Relaxed crystal structures

TlTeF5 (Pbcm), relaxed in r2SCAN:
{"group": "Pbcm", "cell": {"a": 4.847, "b": 9.28, "c": 11.73}, "sites": [["Tl", "4c", 0.0345, 0.25, 0], ["Te", "4d", 0.4193, 0.0433, 0.25], ["F", "4d", 0.1689, 0.2005, 0.25], ["F", "8e", 0.1533, 0.5212, 0.6322], ["F", "8e", 0.4164, 0.6671, 0.1304]]}

TlZrF5 (P21/c), relaxed in r2SCAN:
{"group": "P2_1/c", "cell": {"a": 8.233, "b": 7.959, "c": 7.954, "beta": 126.34}, "sites": [["Tl", "4e", 0.4348, 0.9595, 0.7364], ["Zr", "4e", 0.0118, 0.1623, 0.1718], ["F", "4e", 0.0189, 0.2106, 0.4503], ["F", "4e", 1.0056, 0.4353, 0.214], ["F", "4e", 0.1781, 0.9921, 0.1134], ["F", "4e", 0.3045, 0.2074, 0.4019], ["F", "4e", 0.7195, 0.208, 0.0508]]}

PbSbF5 (Pbcm), relaxed in r2SCAN:
{"group": "Pbcm", "cell": {"a": 4.634, "b": 8.928, "c": 10.944}, "sites": [["Pb", "4c", 0.0095, 0.25, 0], ["Sb", "4d", 0.4273, 0.0402, 0.25], ["F", "4d", 0.148, 0.2081, 0.25], ["F", "8e", 0.1282, 0.5196, 0.6129], ["F", "8e", 0.4135, 0.6838, 0.1128]]}

HgAlF5 (C2/c), relaxed in r2SCAN:
{"group": "C2/c", "cell": {"a": 8.433, "b": 6.445, "c": 7.333, "beta": 112.76}, "sites": [["Hg", "4e", 0, 0.5267, 0.25], ["Al", "4a", 0, 0, 0], ["F", "4e", 0, 0.9648, 0.25], ["F", "8f", 0.9514, 0.2728, 0.0017], ["F", "8f", 0.2225, 0.0638, 0.106]]}

NaNiF5 (C2/c), relaxed in r2SCAN:
{"group": "C2/c", "cell": {"a": 8.506, "b": 6.372, "c": 6.973, "beta": 112.48}, "sites": [["Na", "4e", 0, 0.5319, 0.25], ["Ni", "4a", 0, 0, 0], ["F", "4e", 0, 0.9162, 0.25], ["F", "8f", 0.948, 0.265, 0.0215], ["F", "8f", 0.2162, 0.0655, 0.1181]]}

K2NiF6 (Fm-3m), no spin, relaxed in r2SCAN:
{"group": "Fm-3m", "cell": {"a": 8.041}, "sites": [["K", "8c", 0.25, 0.25, 0.25], ["Ni", "4a", 0, 0, 0], ["F", "24e", 0.221, 0, 0]]}

TlTeF5 (Pnma), relaxed in r2SCAN:
{"group": "Pnma", "cell": {"a": 16.904, "b": 6.168, "c": 4.718}, "sites": [["Tl", "4c", 0.0621, 0.75, 0.6879], ["Te", "4c", 0.1639, 0.25, 0.0474], ["F", "4c", 0.0746, 0.25, 0.7977], ["F", "8d", 0.0947, 0.0194, 0.2172], ["F", "8d", 0.1974, 0.0294, 0.7698]]}

TlTeF5 (P21/m), relaxed in r2SCAN:
{"group": "P2_1/m", "cell": {"a": 8.57, "b": 6.225, "c": 4.697, "beta": 90.12}, "sites": [["Tl", "2e", 0.1263, 0.75, 0.316], ["Te", "2e", 0.3208, 0.25, 0.9482], ["F", "2e", 0.1486, 0.25, 0.206], ["F", "4f", 0.1822, 0.0208, 0.7837], ["F", "4f", 0.3907, 0.0313, 0.2237]]}

Hg(BF4)F (C2/c), relaxed in r2SCAN:
{"group": "C2/c", "cell": {"a": 7.72, "b": 8.327, "c": 7.66, "beta": 122.06}, "sites": [["Hg", "4b", 0, 0.5, 0], ["B", "4e", 0, 0.142, 0.25], ["F", "4e", 0, 0.6027, 0.25], ["F", "8f", 0.1438, 0.0463, 0.4128], ["F", "8f", 0.1031, 0.2397, 0.184]]}
